Relaxed surfaces of SrSnCuLiSe4 (I-4)

Miller indices refer to the conventional cell with roughly a = 6.9 Å, c = 8.2 Å. A slab's termination, or an adsorbate's site, needn't be the most stable one. Unless it was free, the lattice is the bulk crystal's, which may come from another functional.

A (001) slab (3 Cu, 3 Li, 12 Se, 3 Sn and 3 Sr atoms), relaxed in r2SCAN+rVV10 with the first 10 atoms held:
24
Lattice="6.9096 0 0 0 6.9096 0 0 0 27.9014" pbc="T T F"
Cu 3.455 0 11.867
Li 0 3.455 11.867
Se 2.052 1.932 12.493
Se 4.857 4.977 12.493
Sr 0 0 13.951
Sn 3.455 3.455 13.951
Se 4.977 2.052 15.409
Se 1.932 4.857 15.409
Li 3.455 0 16.034
Cu 0 3.455 16.034
Se 1.393 1.688 8.269
Se 5.517 5.221 8.269
Cu 0 3.455 8.448
Sn 0 0 9.596
Sr 3.455 3.455 9.98
Se 5.401 1.343 11.168
Se 1.509 5.567 11.168
Se 1.343 1.517 16.79
Se 5.566 5.393 16.79
Sr 3.455 3.455 17.935
Sn 0 0 18.401
Li 0 3.455 18.901
Se 5.395 1.601 19.602
Se 1.514 5.309 19.602

A (100) slab (4 Cu, 4 Li, 16 Se, 4 Sn and 4 Sr atoms), relaxed in r2SCAN+rVV10:
32
Lattice="6.9096 0 0 0 8.3343 0 0 0 28.8094" pbc="T T F"
Se 0.942 5.953 7.513
Se 5.153 2.49 7.641
Sn 6.62 4.2 8.797
Sr 6.672 0.033 9.17
Li 2.71 5.422 9.248
Cu 3.612 2.468 9.42
Se 1.442 2.844 10.252
Se 5.094 5.571 10.369
Se 1.693 6.872 11.24
Se 4.805 1.452 11.261
Cu 6.454 6.525 12.13
Li 0.001 2.02 12.58
Sr 3.399 4.123 12.722
Sn 3.295 8.282 12.66
Se 4.96 6.843 13.969
Se 1.961 1.512 14.091
Se 1.494 5.679 14.718
Se 5.404 2.675 14.841
Sn 0.16 4.115 16.149
Sr 0.056 8.29 16.087
Li 3.454 6.187 16.229
Cu 3.911 2.358 16.679
Se 5.559 5.619 17.548
Se 1.762 2.705 17.569
Se 5.271 1.404 18.44
Se 2.013 7.011 18.557
Cu 6.753 6.635 19.389
Li 0.745 1.255 19.561
Sr 3.693 4.2 19.639
Sn 3.744 0.033 20.013
Se 5.211 6.657 21.168
Se 2.513 1.786 21.296

A (001) slab (3 Cu, 3 Li, 12 Se, 3 Sn and 3 Sr atoms), relaxed in r2SCAN+rVV10 with the first 8 atoms held:
24
Lattice="6.9096 0 0 0 6.9096 0 0 0 27.2758" pbc="T T F"
Cu 3.455 0 11.867
Li 0 3.455 11.867
Se 2.052 1.932 12.493
Se 4.857 4.977 12.493
Sr 0 0 13.951
Sn 3.455 3.455 13.951
Se 4.977 2.052 15.409
Se 1.932 4.857 15.409
Se 1.61 1.845 8.138
Se 5.3 5.064 8.138
Cu 0 3.455 8.395
Sn 0 0 9.249
Li 3.455 0 9.185
Sr 3.455 3.455 10.083
Se 5.339 1.263 10.903
Se 1.57 5.647 10.903
Cu 0 3.455 15.993
Se 1.365 1.496 16.526
Se 5.545 5.414 16.526
Li 3.455 0 17.747
Sr 3.455 3.455 17.894
Sn 0 0 18.155
Se 5.093 1.238 19.321
Se 1.817 5.671 19.321

A (101) slab (6 Cu, 6 Li, 24 Se, 6 Sn and 6 Sr atoms), relaxed in r2SCAN+rVV10 with the first 22 atoms held:
48
Lattice="6.9096 0 0 0 10.826 0 0 0 31.3578" pbc="T T F"
Se 5.507 3.359 12.462
Se 2.052 8.772 12.462
Sr 3.455 1.003 13.019
Sr 0 6.416 13.019
Se 1.932 3.984 13.669
Se 5.387 9.397 13.669
Cu 0 2.607 14.349
Cu 3.455 8.02 14.349
Se 1.403 0.892 15.437
Se 4.857 6.305 15.437
Sn 3.455 4.211 15.679
Sn 0 9.624 15.679
Se 4.977 2.193 15.828
Se 1.523 7.606 15.828
Li 3.455 0.402 17.009
Li 0 5.815 17.009
Se 2.052 4.362 17.781
Se 5.507 9.775 17.781
Sr 0 2.006 18.339
Sr 3.455 7.419 18.339
Se 5.387 4.987 18.988
Se 1.932 10.4 18.988
Sr 6.823 0.325 8.234
Se 5.305 3.051 8.255
Se 1.662 8.67 8.273
Cu 3.771 1.802 9.521
Cu 0.188 7.306 9.491
Se 1.457 5.389 10.149
Sn 3.291 8.564 10.242
Sn 6.822 3.421 10.276
Se 5.013 6.708 10.34
Se 4.834 10.629 10.322
Se 1.607 1.445 10.427
Li 3.489 4.794 11.582
Li 0.033 10.204 11.792
Cu 3.45 3.605 19.674
Cu 0.096 8.969 19.692
Se 4.928 1.739 20.679
Se 1.456 7.208 20.808
Se 1.429 3.189 21.04
Sn 3.456 10.491 21.049
Sn 6.791 5.25 21.099
Se 5.106 8.612 21.139
Li 0.348 0.793 21.654
Li 3.666 6.856 22.144
Sr 3.534 2.803 23.058
Se 2.211 0.033 23.207
Se 5.349 5.233 23.183

A (110) slab (6 Cu, 6 Li, 24 Se, 6 Sn and 6 Sr atoms), relaxed in r2SCAN+rVV10 with the first 22 atoms held:
48
Lattice="8.3343 0 0 0 9.7717 0 0 0 30.0575" pbc="T T F"
Se 1.458 0.085 12.586
Se 5.625 4.971 12.586
Cu 2.084 2.443 12.96
Li 6.251 2.443 12.96
Li 2.084 7.329 12.96
Cu 6.251 7.329 12.96
Se 1.458 4.801 13.335
Se 5.625 9.687 13.335
Se 2.709 2.068 15.319
Se 6.876 6.954 15.319
Sr 0 0 15.403
Sn 4.167 0 15.403
Sn 0 4.886 15.403
Sr 4.167 4.886 15.403
Se 6.876 2.817 15.488
Se 2.709 7.703 15.488
Se 5.625 0.085 17.472
Se 1.458 4.971 17.472
Li 2.084 2.443 17.846
Cu 6.251 2.443 17.846
Cu 2.084 7.329 17.846
Li 6.251 7.329 17.846
Se 4.786 0.145 7.726
Li 2.771 1.641 8.068
Se 0.888 9.747 8.101
Li 5.773 7.642 8.3
Se 5.743 4.673 8.367
Cu 2.906 8.621 8.489
Cu 5.564 2.233 8.584
Se 2.671 6.94 10.195
Sn 4.242 4.901 10.4
Sn 0.011 9.752 10.449
Se 2.637 2.897 10.492
Se 6.89 2.049 10.609
Sr 8.273 4.858 10.57
Se 6.878 7.686 10.636
Sr 4.209 0.12 10.785
Se 5.541 4.734 18.236
Se 1.449 9.641 18.198
Se 6.768 1.973 20.12
Sr 4.135 9.727 20.149
Se 2.655 6.873 20.205
Sr 8.145 4.899 20.295
Se 6.715 7.741 20.335
Se 2.533 2.787 20.377
Sn 0.021 9.719 20.426
Sn 4.144 4.76 20.455
Se 5.749 4.786 22.317
